Relaxed crystal structures

AuSbO3 (C2/m), relaxed in r2SCAN+rVV10:
{"group": "C2/m", "cell": {"a": 5.358, "b": 9.16, "c": 6.411, "beta": 105.07}, "sites": [["Au", "4g", 0, 0.1776, 0], ["Sb", "4h", 0, 0.34, 0.5], ["O", "4i", 0.4422, 0, 0.6853], ["O", "8j", 0.1294, 0.1869, 0.3295]]}

BaPoO3 (Pm-3m), relaxed in r2SCAN+rVV10:
{"group": "Pm-3m", "cell": {"a": 4.399}, "sites": [["Ba", "1b", 0.5, 0.5, 0.5], ["Po", "1a", 0, 0, 0], ["O", "3d", 0.5, 0, 0]]}

BaPoO3 (Pnma), relaxed in r2SCAN+rVV10:
{"group": "Pnma", "cell": {"a": 6.197, "b": 8.749, "c": 6.191}, "sites": [["Ba", "4c", 0.0219, 0.25, 0.9949], ["Po", "4b", 0, 0, 0.5], ["O", "4c", 0.4847, 0.25, 0.069], ["O", "8d", 0.2809, 0.0365, 0.7189]]}

SrPoO3 (Pnma), relaxed in r2SCAN+rVV10:
{"group": "Pnma", "cell": {"a": 6.168, "b": 8.521, "c": 5.951}, "sites": [["Sr", "4c", 0.0518, 0.25, 0.9861], ["Po", "4b", 0, 0, 0.5], ["O", "4c", 0.4548, 0.25, 0.1077], ["O", "8d", 0.2993, 0.0561, 0.6968]]}

RaPoO3 (Imma), relaxed in r2SCAN+rVV10:
{"group": "Imma", "cell": {"a": 6.249, "b": 8.825, "c": 6.283}, "sites": [["Ra", "4e", 0, 0.25, 0.4981], ["Po", "4a", 0, 0, 0], ["O", "4e", 0, 0.25, 0.9544], ["O", "8g", 0.25, 0.0239, 0.25]]}

BaBiO3 (C2/m), relaxed in r2SCAN+rVV10:
{"group": "I2/m", "cell": {"a": 6.19, "b": 6.124, "c": 8.645, "beta": 90.35}, "sites": [["Ba", "4i", 0.5061, 0, 0.249], ["Bi", "2a", 0, 0, 0], ["Bi", "2c", 0, 0, 0.5], ["O", "4i", 0.0724, 0, 0.2604], ["O", "8j", 0.2615, 0.2575, 0.9603]]}

AgBiO3 (R-3), relaxed in r2SCAN+rVV10:
{"group": "R-3", "cell": {"a": 5.682, "c": 15.461}, "sites": [["Ag", "6c", 0, 0, 0.3704], ["Bi", "6c", 0, 0, 0.1569], ["O", "18f", 0.3177, 0.0386, 0.2433]]}

LaBiO3 (Pnma), relaxed in r2SCAN+rVV10:
{"group": "Pnma", "cell": {"a": 6.283, "b": 8.711, "c": 5.968}, "sites": [["La", "4c", 0.0568, 0.25, 0.9816], ["Bi", "4b", 0, 0, 0.5], ["O", "4c", 0.4201, 0.25, 0.151], ["O", "8d", 0.3122, 0.0766, 0.6821]]}

BaPoO3 (P21/m), relaxed in r2SCAN+rVV10:
{"group": "P2_1/m", "cell": {"a": 4.346, "b": 6.227, "c": 7.308, "beta": 107.93}, "sites": [["Ba", "2e", 0.334, 0.25, 0.6641], ["Po", "2e", 0.0592, 0.25, 0.1315], ["O", "2e", 0.5355, 0.25, 0.0997], ["O", "4f", 0.1567, 0.0123, 0.3218]]}

BaPoO3 (R3c), relaxed in r2SCAN+rVV10:
{"group": "R3c", "cell": {"a": 6.34, "c": 14.757}, "sites": [["Ba", "6a", 0, 0, 0.255], ["Po", "6a", 0, 0, 0.0116], ["O", "18b", 0.406, -0.0349, 0.2586]]}

RaPoO3 (R3c), relaxed in r2SCAN+rVV10:
{"group": "R3c", "cell": {"a": 6.379, "c": 15.097}, "sites": [["Ra", "6a", 0, 0, 0.257], ["Po", "6a", 0, 0, 0.0111], ["O", "18b", 0.4295, -0.0286, 0.2552]]}

RaPoO3 (P21/c), relaxed in r2SCAN+rVV10:
{"group": "P2_1/n", "cell": {"a": 6.251, "b": 8.886, "c": 6.396, "beta": 89.98}, "sites": [["Ra", "4e", 0.7482, -0.0022, 0.2464], ["Po", "4e", 0.7524, 0.7519, 0.7455], ["O", "4e", 0.7386, 0.9814, 0.6843], ["O", "4e", 0.9836, 0.7855, 0.9746], ["O", "4e", 0.4839, 0.7837, 0.0162]]}
